Relaxed point defects in Cu2CdSn3S8 (P4332)

Each is one defect in a periodic cell, named by the atoms that it adds and removes. Nearby atoms may have rearranged, and its site needn't be the most stable one. Unless it was free, the lattice is the bulk crystal's, which may come from another functional.

One interstitial Sn atom (Cd4Cu8S32Sn13, charge +3, atomic moments summing to 0.8 μB), relaxed in r2SCAN+rVV10:
57
Lattice="10.4748 0 0 0 10.4748 0 0 0 10.4748" pbc="T T T"
Cu 5.182 5.305 0.04
S 1.325 3.929 1.234
S 1.35 9.107 1.229
S 6.495 9.218 1.237
S 3.938 1.269 1.349
S 9.147 1.282 1.323
Sn 6.46 1.428 1.253
Cd 9.154 3.929 1.295
Sn 1.351 6.439 1.335
S 9.179 6.577 1.292
Sn 3.921 9.207 1.338
S 6.502 3.927 1.355
S 3.892 6.6 1.367
Sn 9.236 9.166 1.38
Cu 2.64 2.634 2.632
Cu 7.522 7.851 2.802
S 6.609 1.34 3.837
S 1.233 1.321 3.928
Sn 6.529 3.916 3.945
S 9.09 3.929 3.943
S 1.309 6.535 3.851
S 4.017 9.107 3.879
Sn 9.191 1.418 3.969
S 3.942 3.963 3.97
S 6.402 6.427 3.983
Sn 3.867 6.553 3.998
Cd 1.412 9.166 4.03
S 9.089 9.225 3.969
Cu 5.272 0.066 5.206
Cu 0.012 5.225 5.26
Sn 1.38 1.305 6.486
S 9.224 1.258 6.511
S 3.897 1.363 6.461
S 6.493 3.843 6.494
S 3.842 6.495 6.516
Sn 9.193 9.127 6.541
S 6.612 9.205 6.535
S 1.354 3.897 6.561
Sn 3.959 3.929 6.575
Cd 6.506 6.503 6.599
S 9.205 6.591 6.558
S 1.259 9.226 6.636
Cu 7.893 2.553 7.799
Cu 2.589 7.795 7.891
S 1.366 1.434 9.021
Sn 6.407 9.166 9.025
Cd 3.982 1.356 9.125
Sn 1.326 3.945 9.148
S 9.212 3.932 9.118
S 3.876 4.017 9.11
Sn 9.11 6.431 9.08
S 9.095 9.117 9.116
S 6.611 1.233 9.214
S 1.22 6.52 9.227
S 6.596 6.625 9.229
S 3.918 9.13 9.229
Cu 0.177 0.022 10.145

S in place of one Cu atom (Cd4Cu7S33Sn12, charge +3), relaxed in r2SCAN+rVV10:
56
Lattice="10.4748 0 0 0 10.4748 0 0 0 10.4748" pbc="T T T"
Cu 5.172 5.241 0.056
S 9.273 1.342 1.192
Sn 6.343 1.35 1.221
S 1.333 3.998 1.245
S 6.522 9.244 1.222
S 3.868 1.245 1.349
S 6.514 3.849 1.339
Cd 9.135 4.109 1.318
S 9.196 6.695 1.263
Sn 1.262 6.525 1.414
S 3.888 6.552 1.369
Sn 3.944 9.14 1.357
S 1.447 9.041 1.452
Cu 2.632 2.695 2.625
Cu 7.809 7.955 2.605
S 6.646 1.323 3.791
S 1.267 1.334 3.911
S 9.129 3.834 3.938
Sn 6.586 3.943 3.922
S 1.375 6.409 3.932
S 6.518 6.47 3.853
S 4.022 9.087 3.904
S 9.161 9.234 3.947
Sn 9.218 1.306 4.037
S 4.002 3.937 3.977
Sn 3.956 6.537 3.975
Cd 1.378 9.052 4.073
Cu 5.266 0.059 5.186
Cu 0.019 5.135 5.299
Sn 1.364 1.268 6.405
S 3.878 1.335 6.511
S 6.515 3.828 6.478
S 3.885 6.478 6.511
Cd 6.555 6.5 6.518
Sn 9.11 9.073 6.478
S 6.552 9.193 6.536
S 9.225 1.25 6.563
S 1.36 3.84 6.621
Sn 3.983 3.926 6.572
S 9.226 6.541 6.572
S 1.232 9.242 6.67
Cu 7.915 2.606 7.84
Cu 2.62 7.806 7.863
S 8.97 9.027 9.018
Cd 4.004 1.311 9.142
S 3.869 3.953 9.121
S 9.247 3.984 9.13
Sn 6.432 9.101 9.066
S 6.633 1.234 9.199
S 1.237 1.488 9.227
Sn 1.343 4.117 9.191
S 6.531 6.543 9.197
Sn 9.061 6.493 9.16
S 1.225 6.605 9.248
S 3.925 9.133 9.24
S 0.029 0.351 10.453

S in place of one Cu atom (Cd4Cu7S33Sn12, charge +1), loosely relaxed in r2SCAN+rVV10:
56
Lattice="10.4748 0 0 0 10.4748 0 0 0 10.4748" pbc="T T T"
Cu 5.212 5.243 0.03
S 0.432 0.613 0.315
Sn 6.356 1.326 1.2
S 1.339 3.957 1.243
S 6.483 9.207 1.249
S 3.864 1.217 1.33
S 9.121 1.269 1.256
S 6.495 3.835 1.337
Cd 9.127 3.99 1.271
S 9.197 6.611 1.272
Sn 1.272 6.452 1.439
S 3.906 6.513 1.374
Sn 3.896 9.101 1.351
S 1.401 8.921 1.462
Cu 2.681 2.681 2.626
Cu 7.831 7.896 2.583
S 6.617 1.326 3.793
S 1.276 1.318 3.873
Sn 9.214 1.296 3.907
Sn 6.596 3.939 3.915
S 9.127 3.85 3.941
S 6.525 6.471 3.869
S 4.016 9.084 3.909
S 4.013 3.941 3.974
S 1.379 6.374 3.954
Sn 3.967 6.544 3.973
S 9.132 9.215 3.976
Cd 1.343 9.025 4.066
Cu 5.265 0.067 5.193
Cu 0.002 5.144 5.313
Sn 1.323 1.282 6.368
S 3.857 1.337 6.493
S 9.194 1.274 6.475
S 6.517 3.835 6.477
S 3.891 6.486 6.512
Cd 6.567 6.513 6.538
Sn 9.106 9.12 6.531
S 1.368 3.854 6.585
Sn 3.992 3.924 6.566
S 9.225 6.582 6.583
S 6.544 9.207 6.557
S 1.229 9.251 6.664
Cu 7.937 2.601 7.822
Cu 2.625 7.81 7.865
Cd 3.897 1.304 9.135
S 1.112 1.579 9.074
S 3.888 3.972 9.111
S 9.235 4.036 9.098
Sn 6.474 9.142 9.094
S 9.013 9.108 9.087
S 6.563 1.266 9.165
Sn 1.347 4.099 9.172
S 6.552 6.576 9.207
Sn 9.085 6.567 9.168
S 3.933 9.128 9.24
S 1.249 6.589 9.253

S in place of one Cd atom (Cd3Cu8S33Sn12, charge +2), relaxed in r2SCAN+rVV10:
56
Lattice="10.4748 0 0 0 10.4748 0 0 0 10.4748" pbc="T T T"
Cu 5.181 5.296 0.008
S 1.341 9.107 1.232
S 6.49 9.181 1.239
S 9.106 1.234 1.34
Sn 6.547 1.347 1.272
Cd 9.187 3.904 1.307
S 1.384 3.984 1.272
Sn 1.269 6.545 1.348
S 9.176 6.59 1.256
Sn 3.882 9.21 1.309
S 3.987 1.276 1.381
S 6.502 3.914 1.365
S 3.906 6.603 1.374
Cu 7.826 7.875 2.608
Cu 2.714 2.678 2.675
Sn 9.212 1.309 3.882
S 6.603 1.375 3.913
Sn 6.612 3.963 3.921
S 1.362 6.507 3.913
S 3.97 9.123 3.872
Cd 1.309 9.189 3.899
S 1.278 1.382 3.984
S 9.128 3.874 3.968
S 4.024 4.019 4.021
Sn 3.919 6.609 3.967
S 6.551 6.55 4.037
S 9.122 9.219 3.964
Cu 5.261 0.015 5.216
Cu 10.441 5.226 5.298
S 9.184 1.243 6.491
Sn 1.348 1.274 6.547
S 3.916 1.36 6.502
S 9.065 6.54 6.542
S 6.535 9.053 6.54
Sn 9.167 9.123 6.481
S 1.368 3.912 6.607
Sn 3.958 3.92 6.61
S 6.551 4.037 6.554
S 6.539 6.544 6.55
S 4.024 6.554 6.557
S 1.251 9.182 6.582
Cu 7.901 2.61 7.799
Cu 2.626 7.807 7.873
S 1.234 1.343 9.107
S 3.87 3.967 9.128
S 9.219 3.964 9.123
S 6.536 6.539 9.062
S 9.065 9.072 9.073
Sn 6.477 9.169 9.125
Cd 3.904 1.309 9.189
S 6.589 1.251 9.178
Sn 1.308 3.881 9.208
S 1.246 6.484 9.184
Sn 9.128 6.482 9.17
S 3.96 9.124 9.219
Cu 10.377 10.415 10.412

S in place of one Cd atom (Cd3Cu8S33Sn12, charge +1, atomic moments summing to 0.7 μB), loosely relaxed in r2SCAN+rVV10:
56
Lattice="10.4748 0 0 0 10.4748 0 0 0 10.4748" pbc="T T T"
Cu 5.194 5.311 0.009
S 9.165 6.595 1.247
S 1.341 9.113 1.221
Sn 6.543 1.347 1.269
Cd 9.16 3.928 1.319
S 1.362 3.976 1.285
Sn 1.257 6.544 1.335
Sn 3.885 9.19 1.307
S 6.491 9.182 1.251
S 3.989 1.261 1.366
S 9.1 1.252 1.357
S 6.484 3.921 1.393
S 3.91 6.593 1.385
Cu 2.716 2.66 2.649
Cu 7.828 7.874 2.613
Sn 9.208 1.308 3.905
S 6.598 1.369 3.911
S 1.324 6.52 3.858
S 3.957 9.126 3.877
Cd 1.305 9.214 3.88
S 1.275 1.396 3.977
S 9.11 3.877 3.986
S 4.009 4.007 4.004
Sn 6.588 3.965 3.971
Sn 3.865 6.601 4.003
S 9.129 9.215 3.965
S 6.519 6.583 4.079
Cu 5.259 0.004 5.214
Cu 0.07 5.182 5.257
S 9.177 1.231 6.502
Sn 1.355 1.279 6.545
S 3.924 1.37 6.496
S 3.694 6.505 6.519
S 6.543 6.643 6.458
S 6.568 9.011 6.511
Sn 9.227 9.089 6.487
S 1.361 3.855 6.616
Sn 3.963 3.96 6.616
S 6.529 4.065 6.553
S 9.394 6.573 6.587
S 1.29 9.234 6.573
Cu 7.893 2.608 7.779
Cu 2.545 7.836 7.911
S 6.56 6.543 9.029
S 1.251 1.334 9.116
S 9.219 3.949 9.123
S 3.87 3.967 9.142
Sn 9.13 6.474 9.133
Sn 6.5 9.126 9.135
S 9.08 9.089 9.083
S 6.604 1.226 9.17
Cd 3.929 1.295 9.165
Sn 1.306 3.864 9.231
S 1.255 6.477 9.236
S 3.979 9.106 9.214
Cu 10.374 10.444 10.43

Cu in place of one S atom (Cd4Cu9S31Sn12, charge +1), relaxed in r2SCAN+rVV10:
56
Lattice="10.4748 0 0 0 10.4748 0 0 0 10.4748" pbc="T T T"
Cu 5.198 5.249 0.048
S 9.125 1.262 1.147
S 1.344 3.996 1.222
S 9.223 6.606 1.239
Sn 6.556 1.326 1.298
Cd 9.134 3.935 1.298
Sn 1.285 6.57 1.304
S 3.892 6.603 1.313
S 1.347 9.164 1.318
Sn 3.887 9.194 1.293
S 6.486 9.195 1.258
S 4.019 1.258 1.359
S 6.509 3.866 1.377
Cu 3.077 3.072 2.182
Cu 7.79 7.791 2.52
Sn 9.504 1.028 3.59
S 1.453 6.396 3.828
S 6.853 1.327 3.87
S 4.066 3.97 3.938
S 6.514 6.492 3.895
Sn 4.006 6.587 3.924
S 9.141 9.028 3.945
S 3.952 9.16 3.864
Sn 6.665 3.928 3.967
S 9.16 4.111 3.957
Cd 1.309 8.952 3.986
Cu 5.303 0.1 5.13
Cu 10.353 2.698 5.322
Cu 0.017 5.44 5.318
S 3.828 1.338 6.396
S 6.489 3.836 6.519
Sn 3.958 3.909 6.537
S 1.342 3.966 6.541
S 3.879 6.485 6.464
Sn 9.054 9.175 6.494
Cd 6.515 6.523 6.578
S 9.161 6.65 6.614
S 1.237 9.129 6.58
S 6.523 9.231 6.587
S 9.174 1.258 6.749
Sn 1.332 1.09 6.768
Cu 7.849 2.621 7.927
Cu 2.651 7.774 7.867
Cd 3.992 1.354 9.139
S 3.852 4.004 9.069
S 9.224 4.018 9.104
S 9.089 9.119 9.093
Sn 6.485 9.156 9.136
S 6.57 1.247 9.241
S 1.331 1.369 9.2
Sn 1.294 3.94 9.168
S 1.261 6.536 9.191
S 6.579 6.595 9.23
Sn 9.118 6.553 9.163
S 3.948 9.135 9.199
Cu 10.461 10.379 10.387

Cu in place of one S atom (Cd4Cu9S31Sn12, charge +3), loosely relaxed in r2SCAN+rVV10:
56
Lattice="10.4748 0 0 0 10.4748 0 0 0 10.4748" pbc="T T T"
Cu 10.448 10.461 0.015
Cu 5.245 5.355 0.097
Cd 9.09 3.944 1.228
S 1.333 3.979 1.229
Sn 3.931 9.191 1.248
S 4.053 1.21 1.287
Sn 6.61 1.336 1.274
Sn 1.304 6.569 1.312
S 9.242 6.585 1.308
S 1.375 9.116 1.322
S 6.525 9.225 1.268
S 9.162 1.291 1.37
S 3.918 6.609 1.408
S 6.407 3.89 1.47
Cu 2.426 2.298 2.195
Cu 7.862 7.874 2.571
Cu 1.267 3.864 3.784
Sn 9.195 1.266 3.904
S 6.61 1.411 3.893
S 1.549 6.142 3.874
S 6.515 6.511 3.909
Cd 1.324 9.234 3.922
S 3.971 9.237 3.898
S 1.291 1.568 4.009
S 9.243 3.892 4.005
Sn 6.794 4.002 3.958
Sn 4.02 6.809 3.994
S 9.165 9.189 3.977
Cu 5.33 0.111 5.275
Cu 0 5.254 5.485
S 3.919 1.455 6.442
S 9.259 1.274 6.496
S 6.511 3.904 6.469
S 3.904 6.486 6.495
S 1.304 9.202 6.537
Sn 9.186 9.159 6.54
Sn 1.378 1.257 6.631
S 1.423 3.889 6.647
Cd 6.572 6.591 6.61
S 9.213 6.637 6.636
S 6.627 9.243 6.605
Sn 4.021 3.972 6.845
Cu 7.914 2.577 7.764
Cu 2.61 7.795 7.863
S 1.299 1.339 9.147
Cd 3.986 1.275 9.12
S 9.181 3.994 9.078
S 9.154 9.136 9.137
Sn 6.557 9.187 9.139
S 6.643 1.284 9.212
Sn 1.261 3.882 9.204
S 1.276 6.506 9.222
Sn 9.148 6.548 9.201
S 4.008 9.086 9.178
S 3.891 3.995 9.264
S 6.619 6.621 9.255

Cu in place of one S atom (Cd4Cu9S31Sn12, charge -1), loosely relaxed in r2SCAN+rVV10:
56
Lattice="10.4748 0 0 0 10.4748 0 0 0 10.4748" pbc="T T T"
S 6.517 3.854 1.138
S 1.411 3.975 1.209
S 6.51 9.218 1.234
S 9.161 1.247 1.346
S 3.997 1.26 1.343
Sn 6.605 1.35 1.257
Cd 9.177 3.939 1.316
S 9.247 6.628 1.278
S 1.368 9.105 1.281
Sn 3.905 9.206 1.273
Sn 1.323 6.532 1.37
S 3.934 6.563 1.366
Cu 2.351 2.331 2.345
Cu 7.876 7.964 2.535
S 6.617 1.179 3.829
Sn 6.266 3.913 3.82
S 3.944 9.159 3.839
Sn 9.143 1.316 3.902
S 8.902 3.848 3.902
S 1.221 6.42 3.919
S 6.637 6.601 3.881
S 1.227 1.36 3.974
Sn 4.194 6.722 3.991
Cd 1.3 9.129 3.959
S 9.156 9.204 3.975
Cu 10.173 5.149 5.233
Cu 5.333 10.385 5.196
Cu 2.536 5.15 5.269
Sn 4.279 3.685 6.393
S 3.914 1.171 6.486
Sn 1.354 1.297 6.549
S 9.215 1.25 6.521
S 3.89 6.711 6.545
Sn 9.156 9.145 6.516
S 6.707 3.813 6.618
S 1.116 3.882 6.554
Cd 6.563 6.426 6.589
S 9.228 6.614 6.638
S 6.608 9.149 6.601
S 1.24 9.24 6.607
Cu 2.577 7.917 7.901
Cu 7.999 2.524 7.961
S 3.885 3.98 8.933
S 1.282 1.383 9.104
Sn 1.353 3.944 9.124
Sn 6.524 9.149 9.129
S 9.135 9.129 9.125
S 6.62 1.215 9.202
Cd 3.952 1.346 9.171
S 9.269 3.995 9.158
S 1.302 6.54 9.225
Sn 9.153 6.536 9.201
S 3.982 9.149 9.227
S 6.603 6.606 9.254
Cu 5.14 5.241 10.42
Cu 10.471 10.449 10.442

Cu in place of one S atom (Cd4Cu9S31Sn12, charge -3), relaxed in r2SCAN+rVV10:
56
Lattice="10.4748 0 0 0 10.4748 0 0 0 10.4748" pbc="T T T"
Cu 10.45 10.466 0
S 3.864 6.619 1.136
S 6.484 3.893 1.185
S 9.249 6.65 1.247
Sn 6.581 1.381 1.326
S 1.393 4.002 1.253
Cd 9.127 3.984 1.323
S 1.384 9.158 1.304
Sn 3.942 9.184 1.322
S 6.555 9.24 1.264
S 3.989 1.288 1.399
S 9.169 1.289 1.364
Sn 1.321 6.588 1.352
Cu 2.469 2.537 2.519
Cu 7.952 8.001 2.58
S 3.995 9.006 3.848
S 6.637 1.178 3.89
Sn 9.183 1.331 3.925
S 8.96 3.845 3.92
Sn 6.362 3.98 3.937
S 1.146 6.403 3.867
Sn 4.111 6.392 3.934
S 6.731 6.617 3.877
S 1.3 1.418 4.025
Cd 1.429 9.147 4.003
S 9.265 9.243 3.952
Cu 2.075 4.375 4.479
Cu 5.247 10.376 5.183
Cu 10.192 5.141 5.272
Sn 4.07 3.917 6.314
S 3.896 1.18 6.504
Cd 6.525 6.489 6.545
Sn 9.165 9.149 6.506
Sn 1.39 1.26 6.629
S 9.238 1.252 6.558
S 1.081 3.815 6.586
S 3.939 6.646 6.568
S 9.191 6.606 6.613
S 1.27 9.202 6.646
S 6.618 9.21 6.611
S 6.627 3.847 6.662
Cu 7.983 2.572 7.947
Cu 2.669 7.881 7.965
S 3.869 3.99 8.937
S 9.144 9.15 9.128
Sn 6.531 9.179 9.147
S 1.303 1.373 9.172
Cd 4.004 1.4 9.16
Sn 1.359 3.94 9.165
S 9.27 3.978 9.176
S 1.28 6.549 9.217
Sn 9.155 6.535 9.174
S 6.616 6.624 9.238
S 3.989 9.232 9.245
S 6.646 1.25 9.254
Cu 5.156 5.236 10.35

Cu in place of one S atom (Cd4Cu9S31Sn12, charge +2, atomic moments summing to 0.8 μB), relaxed in r2SCAN+rVV10:
56
Lattice="10.4748 0 0 0 10.4748 0 0 0 10.4748" pbc="T T T"
Cu 5.196 5.255 0.034
S 9.137 1.248 1.227
S 1.35 3.999 1.228
S 9.233 6.596 1.247
S 6.499 9.211 1.247
S 4.022 1.262 1.336
Sn 6.546 1.341 1.261
Cd 9.144 3.922 1.259
Sn 1.295 6.572 1.307
S 3.904 6.607 1.313
S 1.359 9.158 1.32
Sn 3.896 9.191 1.277
S 6.518 3.874 1.357
Cu 3.093 3.076 2.172
Cu 7.818 7.821 2.52
Sn 9.238 1.048 3.69
S 1.45 6.42 3.835
S 6.72 1.335 3.881
S 4.065 3.988 3.934
Sn 6.649 3.97 3.932
S 9.181 4.093 3.922
S 6.538 6.521 3.893
Sn 4.009 6.599 3.92
S 3.953 9.155 3.85
Cd 1.325 8.985 3.968
S 9.159 9.054 3.958
Cu 5.259 0.056 5.175
Cu 10.287 2.716 5.332
Cu 0.027 5.416 5.306
S 3.818 1.345 6.4
S 6.504 3.843 6.485
S 1.342 3.934 6.537
Sn 3.972 3.92 6.53
S 3.876 6.487 6.459
Sn 9.087 9.111 6.521
Cd 6.509 6.523 6.581
S 9.164 6.611 6.619
S 1.249 9.136 6.571
S 6.553 9.219 6.578
S 9.193 1.238 6.719
Sn 1.352 1.094 6.837
Cu 7.873 2.606 7.879
Cu 2.652 7.776 7.866
Cd 4.006 1.354 9.134
S 3.865 3.999 9.056
S 9.239 4 9.093
Sn 6.501 9.148 9.125
S 9.104 9.111 9.103
S 6.605 1.25 9.209
Sn 1.315 3.949 9.181
S 1.266 6.536 9.191
Sn 9.127 6.538 9.176
S 6.591 6.592 9.228
S 3.967 9.141 9.185
S 1.321 1.372 9.25
Cu 10.445 10.376 10.435

Cu in place of one S atom (Cd4Cu9S31Sn12, charge -2, atomic moments summing to 0.8 μB), loosely relaxed in r2SCAN+rVV10:
56
Lattice="10.4748 0 0 0 10.4748 0 0 0 10.4748" pbc="T T T"
S 6.497 3.862 1.156
S 1.399 3.973 1.214
S 3.91 6.587 1.226
S 6.53 9.219 1.235
S 9.157 1.259 1.344
Sn 6.597 1.354 1.274
Cd 9.156 3.957 1.322
S 9.248 6.633 1.254
S 1.369 9.121 1.283
Sn 3.91 9.189 1.283
S 3.996 1.255 1.352
Sn 1.328 6.542 1.378
Cu 2.344 2.329 2.34
Cu 7.929 7.99 2.525
S 6.622 1.191 3.837
S 3.98 9.075 3.825
Sn 9.155 1.316 3.903
S 8.925 3.835 3.906
Sn 6.305 3.951 3.854
S 1.132 6.448 3.905
Sn 4.236 6.577 3.921
S 6.738 6.615 3.882
S 1.242 1.352 3.981
Cd 1.353 9.115 3.979
S 9.186 9.23 3.967
Cu 10.159 5.161 5.235
Cu 5.318 10.371 5.162
Cu 2.437 5.257 5.366
Sn 4.248 3.693 6.358
S 3.908 1.133 6.482
S 9.218 1.242 6.525
Sn 9.151 9.137 6.512
Sn 1.363 1.284 6.563
S 6.706 3.815 6.638
S 1.074 3.864 6.571
Cd 6.515 6.431 6.582
S 9.198 6.606 6.635
S 3.871 6.718 6.567
S 1.24 9.224 6.633
S 6.602 9.161 6.596
Cu 8.014 2.522 7.963
Cu 2.588 7.925 7.958
S 3.881 3.965 8.924
S 1.286 1.371 9.117
Sn 1.353 3.933 9.124
S 9.135 9.132 9.127
Sn 6.53 9.157 9.128
S 6.63 1.226 9.212
Cd 3.964 1.357 9.166
S 9.264 3.986 9.173
S 1.286 6.534 9.227
Sn 9.151 6.532 9.189
S 6.607 6.611 9.244
S 3.992 9.186 9.234
Cu 5.148 5.226 10.372
Cu 10.462 10.454 10.449

Cu in place of one Cd atom (Cd3Cu9S32Sn12, charge -1), relaxed in r2SCAN+rVV10:
56
Lattice="10.4748 0 0 0 10.4748 0 0 0 10.4748" pbc="T T T"
Cu 5.219 5.336 0.033
S 6.495 9.204 1.231
Sn 6.546 1.348 1.272
Cd 9.146 3.946 1.302
S 1.352 3.972 1.262
Sn 1.263 6.545 1.347
S 9.185 6.612 1.25
S 1.352 9.12 1.256
Sn 3.899 9.191 1.305
S 3.974 1.262 1.351
S 9.117 1.268 1.353
S 6.487 3.896 1.381
S 3.888 6.595 1.375
Cu 2.682 2.643 2.639
Cu 7.775 7.848 2.594
Sn 9.193 1.312 3.901
S 6.597 1.389 3.889
S 1.374 6.492 3.893
S 3.983 9.142 3.877
Cd 1.308 9.156 3.935
S 1.263 1.359 3.971
S 9.139 3.885 3.982
S 3.989 3.984 3.983
Sn 6.599 4.016 3.974
S 6.518 6.535 4.027
Sn 3.968 6.601 4.008
S 9.108 9.214 3.95
Cu 5.318 0.028 5.243
Cu 0.005 5.243 5.333
S 9.203 1.238 6.498
Sn 1.351 1.268 6.545
S 3.905 1.364 6.482
S 6.524 4.007 6.527
S 3.994 6.521 6.531
Sn 9.121 9.076 6.489
S 1.38 3.887 6.601
Sn 4.004 3.964 6.598
Cu 6.502 6.533 6.576
S 9.09 6.557 6.568
S 6.571 9.073 6.56
S 1.241 9.199 6.6
Cu 7.868 2.582 7.754
Cu 2.606 7.763 7.847
Cd 3.944 1.314 9.147
S 1.263 1.357 9.119
S 9.214 3.949 9.102
S 3.878 3.99 9.142
Sn 9.085 6.491 9.121
S 6.566 6.57 9.092
Sn 6.495 9.121 9.079
S 9.104 9.106 9.106
S 6.605 1.239 9.198
Sn 1.308 3.899 9.195
S 1.236 6.492 9.204
S 3.954 9.11 9.208
Cu 10.406 10.454 10.447

Cu in place of one Sn atom (Cd4Cu9S32Sn11, charge -3), relaxed in r2SCAN+rVV10:
56
Lattice="10.4748 0 0 0 10.4748 0 0 0 10.4748" pbc="T T T"
S 1.417 3.932 1.149
Cd 9.274 3.861 1.204
S 9.22 6.571 1.249
S 1.35 9.069 1.247
S 9.135 1.199 1.339
Sn 6.549 1.343 1.268
Sn 1.308 6.424 1.252
S 3.929 6.578 1.337
Sn 3.878 9.192 1.294
S 6.498 9.21 1.257
S 3.964 1.271 1.414
S 6.534 3.882 1.359
Cu 7.855 7.857 2.538
Cu 2.608 2.719 2.673
S 1.354 6.503 3.839
Sn 9.222 1.318 3.894
S 6.601 1.354 3.878
S 9.128 3.884 3.929
Sn 6.584 3.964 3.921
S 6.502 6.507 3.872
S 3.986 9.116 3.877
Cd 1.311 9.173 3.909
S 1.276 1.365 4.014
S 3.984 3.974 4.008
Sn 3.91 6.567 3.963
S 9.112 9.21 3.968
Cu 5.242 0.072 5.229
Cu 0.092 5.157 5.239
S 9.168 1.273 6.506
S 3.878 1.361 6.518
S 6.477 3.882 6.473
S 3.859 6.56 6.512
S 9.239 6.576 6.527
Sn 9.186 9.124 6.519
Cd 6.548 6.535 6.55
S 1.269 9.244 6.578
S 6.596 9.213 6.577
Sn 1.316 1.355 6.659
S 1.349 3.903 6.678
Sn 3.895 3.964 6.676
Cu 7.857 2.625 7.839
Cu 2.526 7.853 7.936
S 1.207 1.447 9.15
S 9.235 3.944 9.069
S 3.863 4.016 9.142
Sn 9.203 6.411 9.122
S 9.114 9.078 9.113
Sn 6.516 9.164 9.12
S 6.563 1.251 9.204
Cd 3.823 1.406 9.229
Cu 1.31 3.901 9.167
S 1.274 6.405 9.178
S 6.622 6.613 9.203
S 3.97 9.157 9.202
Cu 0.01 10.411 10.373
Cu 5.239 5.248 10.463

Cu in place of one Sn atom (Cd4Cu9S32Sn11, charge -2, atomic moments summing to 0.8 μB), loosely relaxed in r2SCAN+rVV10:
56
Lattice="10.4748 0 0 0 10.4748 0 0 0 10.4748" pbc="T T T"
Cu 5.241 5.261 0.002
S 1.393 3.931 1.12
Cd 9.235 3.865 1.207
S 9.229 6.574 1.242
S 1.355 9.082 1.234
Sn 6.548 1.34 1.27
Sn 1.307 6.449 1.263
S 3.928 6.586 1.345
Sn 3.881 9.19 1.295
S 6.496 9.206 1.254
S 9.122 1.2 1.354
S 3.975 1.257 1.413
S 6.519 3.874 1.37
Cu 7.856 7.859 2.537
Cu 2.609 2.711 2.631
S 1.362 6.48 3.841
Sn 9.219 1.315 3.897
S 6.603 1.356 3.88
S 9.133 3.874 3.941
Sn 6.58 3.964 3.923
S 6.5 6.505 3.865
S 3.985 9.113 3.874
Cd 1.311 9.169 3.911
S 1.269 1.377 4.004
S 3.964 3.981 4.003
Sn 3.918 6.567 3.96
S 9.113 9.211 3.971
Cu 5.242 0.072 5.226
Cu 0.092 5.152 5.272
S 9.17 1.265 6.501
S 3.87 1.368 6.513
S 6.483 3.883 6.465
Cd 6.548 6.539 6.544
S 3.862 6.556 6.5
S 9.235 6.587 6.529
Sn 9.178 9.126 6.517
Sn 1.316 1.343 6.64
S 1.26 9.243 6.596
S 6.597 9.218 6.581
S 1.354 3.905 6.719
Sn 3.925 3.967 6.679
Cu 7.856 2.609 7.825
Cu 2.529 7.823 7.932
S 9.205 3.947 9.074
S 3.895 4.009 9.139
Sn 9.173 6.407 9.118
S 9.132 9.083 9.103
Sn 6.518 9.162 9.121
S 6.579 1.239 9.211
Cd 3.861 1.401 9.225
S 1.232 1.48 9.153
Cu 1.316 3.916 9.17
S 1.267 6.381 9.181
S 6.615 6.621 9.199
S 3.966 9.145 9.21
Cu 0.009 10.453 10.377

Cd in place of one S atom (Cd5Cu8S31Sn12, charge +2), loosely relaxed in r2SCAN+rVV10:
56
Lattice="10.4748 0 0 0 10.4748 0 0 0 10.4748" pbc="T T T"
Cu 10.378 10.408 0.013
Cu 5.152 5.272 0.062
S 1.328 4 1.246
S 4.019 1.248 1.318
Sn 6.57 1.326 1.263
Cd 9.098 3.943 1.294
Sn 1.245 6.577 1.345
S 9.197 6.601 1.269
S 1.338 9.159 1.329
Sn 3.883 9.168 1.296
S 6.481 9.21 1.268
S 9.136 1.256 1.364
S 6.466 3.868 1.363
S 3.856 6.599 1.36
Cu 3.149 3.119 2.099
Cu 7.821 7.862 2.581
Cd 1.673 1.618 3.663
S 6.602 1.349 3.885
Sn 9.152 1.274 3.914
Sn 6.595 3.966 3.932
S 1.362 6.393 3.88
S 6.498 6.512 3.898
S 3.914 9.157 3.879
S 9.138 3.855 3.966
S 4.003 3.994 3.957
Sn 3.935 6.601 3.967
Cd 1.243 8.966 4
S 9.108 9.197 3.975
Cu 5.246 0.029 5.221
Cu 10.463 5.165 5.33
S 3.817 1.337 6.425
S 9.215 1.249 6.516
S 6.477 3.848 6.489
S 3.852 6.484 6.497
Sn 9.11 9.098 6.528
S 1.347 3.812 6.588
Sn 3.948 3.927 6.602
Cd 6.521 6.516 6.583
S 9.196 6.569 6.598
S 1.246 9.186 6.609
S 6.564 9.2 6.602
Sn 1.288 1.205 6.777
Cu 7.916 2.592 7.792
Cu 2.593 7.792 7.877
Cd 3.99 1.31 9.121
S 3.853 3.97 9.118
S 9.211 3.974 9.118
Sn 6.491 9.148 9.143
S 9.09 9.102 9.117
S 6.628 1.247 9.203
S 1.269 1.355 9.231
Sn 1.288 3.923 9.19
S 1.247 6.518 9.219
Sn 9.106 6.51 9.17
S 6.568 6.584 9.243
S 3.951 9.124 9.212
